Relaxed point defects in HBP (P3m1)

Each is one defect in a periodic cell, named by the atoms that it adds and removes. Nearby atoms may have rearranged, and its site needn't be the most stable one. Unless it was free, the lattice is the bulk crystal's, which may come from another functional.

Si in place of one P atom (B64H64P63Si, charge -1), relaxed in r2SCAN+rVV10:
192
Lattice="12.8463 0 0 6.4231 11.1252 0 0 0 14.6141" pbc="T T T"
H 0.004 0.002 0.042
H 3.208 0.002 0.042
H 1.606 2.775 0.042
H 4.829 2.787 0.024
H 8.03 2.782 0.032
H 11.231 2.786 0.024
H 3.211 5.563 0.036
H 6.426 5.562 0.031
H 9.635 5.561 0.032
H 12.849 5.563 0.037
H 8.03 8.332 0.024
H 11.243 8.344 0.036
H 14.453 8.343 0.038
H 17.662 8.344 0.037
H 12.847 11.122 0.037
H 16.058 11.122 0.037
B 4.813 2.777 1.238
B 8.029 2.778 1.245
B 11.245 2.776 1.238
B 3.21 5.559 1.25
B 6.422 5.562 1.245
B 9.635 5.562 1.245
B 8.028 8.348 1.238
B 0.005 0.001 1.257
B 3.204 0.002 1.257
B 1.605 2.772 1.257
B 12.847 5.559 1.25
B 4.817 8.343 1.25
B 11.239 8.344 1.25
B 14.451 8.341 1.252
B 12.844 11.123 1.25
B 16.058 11.123 1.25
P 3.216 1.855 1.876
P 6.422 1.855 1.854
P 9.637 1.855 1.854
P 12.843 1.855 1.877
P 4.82 4.631 1.854
P 8.03 4.634 1.853
P 11.239 4.631 1.854
P 14.453 4.628 1.86
P 6.427 7.416 1.854
P 9.632 7.416 1.854
P 12.846 7.414 1.858
P 16.058 7.414 1.858
P 8.029 10.192 1.876
P 11.236 10.199 1.86
P 14.452 10.196 1.858
P 17.668 10.199 1.86
B 6.428 1.849 3.828
B 9.63 1.849 3.828
B 3.234 1.867 3.836
B 12.823 1.865 3.837
B 4.815 4.641 3.827
B 8.029 4.635 3.826
B 11.243 4.641 3.828
B 14.452 4.626 3.831
B 6.417 7.416 3.827
B 9.64 7.416 3.828
B 12.845 7.416 3.83
B 16.057 7.416 3.83
B 8.028 10.172 3.836
B 11.232 10.202 3.832
B 14.451 10.197 3.83
B 17.669 10.201 3.832
P 4.818 0.941 4.431
P 8.03 0.929 4.432
P 11.241 0.94 4.431
P 3.225 3.7 4.431
P 6.424 3.708 4.43
P 9.637 3.708 4.43
P 12.836 3.699 4.431
P 4.821 6.488 4.432
P 8.03 6.491 4.43
P 11.237 6.487 4.431
P 14.452 6.483 4.435
P 6.435 9.264 4.431
P 9.621 9.265 4.431
P 12.841 9.273 4.435
P 16.062 9.273 4.435
Si 1.608 0.928 4.533
H 4.837 0.929 5.845
H 8.029 0.927 5.846
H 11.22 0.929 5.845
H 3.225 3.723 5.845
H 6.426 3.71 5.844
H 9.632 3.709 5.845
H 12.836 3.724 5.845
H 4.818 6.489 5.846
H 8.029 6.486 5.844
H 11.239 6.489 5.845
H 14.452 6.489 5.849
H 6.415 9.251 5.845
H 9.641 9.252 5.845
H 12.847 9.269 5.85
H 16.056 9.269 5.85
H 1.609 0.927 6.026
H 4.819 2.782 7.36
H 8.029 2.779 7.359
H 11.239 2.782 7.36
H 14.453 2.802 7.369
H 6.422 5.563 7.359
H 9.637 5.563 7.359
H 12.849 5.564 7.364
H 16.056 5.564 7.364
H 8.029 8.342 7.36
H 11.244 8.344 7.364
H 14.452 8.343 7.364
H 17.661 8.344 7.364
H 9.653 11.114 7.368
H 12.848 11.121 7.364
H 16.058 11.121 7.364
H 19.25 11.115 7.368
B 4.816 2.779 8.571
B 8.028 2.779 8.571
B 11.239 2.779 8.571
B 14.451 2.785 8.577
B 6.421 5.561 8.571
B 9.634 5.561 8.571
B 12.846 5.562 8.575
B 16.055 5.562 8.576
B 8.028 8.342 8.571
B 11.241 8.342 8.576
B 14.451 8.342 8.576
B 17.661 8.342 8.576
B 9.638 11.12 8.576
B 12.845 11.122 8.576
B 16.056 11.122 8.576
B 19.263 11.12 8.576
P 3.211 1.852 9.18
P 6.423 1.852 9.182
P 9.634 1.852 9.182
P 12.846 1.852 9.18
P 4.817 4.634 9.182
P 8.029 4.634 9.179
P 11.241 4.634 9.182
P 14.452 4.636 9.19
P 6.423 7.415 9.182
P 9.635 7.415 9.182
P 12.846 7.415 9.186
P 16.058 7.415 9.186
P 8.029 10.197 9.18
P 11.242 10.196 9.19
P 14.452 10.196 9.187
P 17.662 10.196 9.19
B 3.211 1.854 11.153
B 6.422 1.855 11.154
B 9.634 1.855 11.154
B 12.845 1.855 11.153
B 4.817 4.635 11.154
B 8.028 4.636 11.15
B 11.24 4.635 11.154
B 14.451 4.637 11.16
B 6.423 7.417 11.154
B 9.634 7.417 11.154
B 12.846 7.417 11.158
B 16.057 7.417 11.158
B 8.028 10.198 11.153
B 11.241 10.197 11.16
B 14.451 10.198 11.158
B 17.661 10.197 11.16
P 1.606 0.927 11.764
P 4.817 0.928 11.767
P 8.029 0.928 11.766
P 11.241 0.928 11.767
P 3.212 3.708 11.767
P 6.424 3.709 11.764
P 9.634 3.709 11.764
P 12.846 3.708 11.767
P 4.818 6.489 11.767
P 8.029 6.489 11.764
P 11.24 6.489 11.767
P 14.452 6.49 11.771
P 6.424 9.271 11.767
P 9.634 9.271 11.767
P 12.847 9.27 11.771
P 16.057 9.27 11.771
H 1.606 0.927 13.177
H 4.817 0.929 13.18
H 8.029 0.928 13.179
H 11.241 0.929 13.18
H 3.213 3.707 13.18
H 6.426 3.71 13.176
H 9.632 3.71 13.176
H 12.845 3.707 13.18
H 4.819 6.489 13.179
H 8.029 6.486 13.176
H 11.239 6.489 13.179
H 14.452 6.493 13.183
H 6.425 9.27 13.18
H 9.633 9.27 13.179
H 12.849 9.269 13.183
H 16.055 9.269 13.183
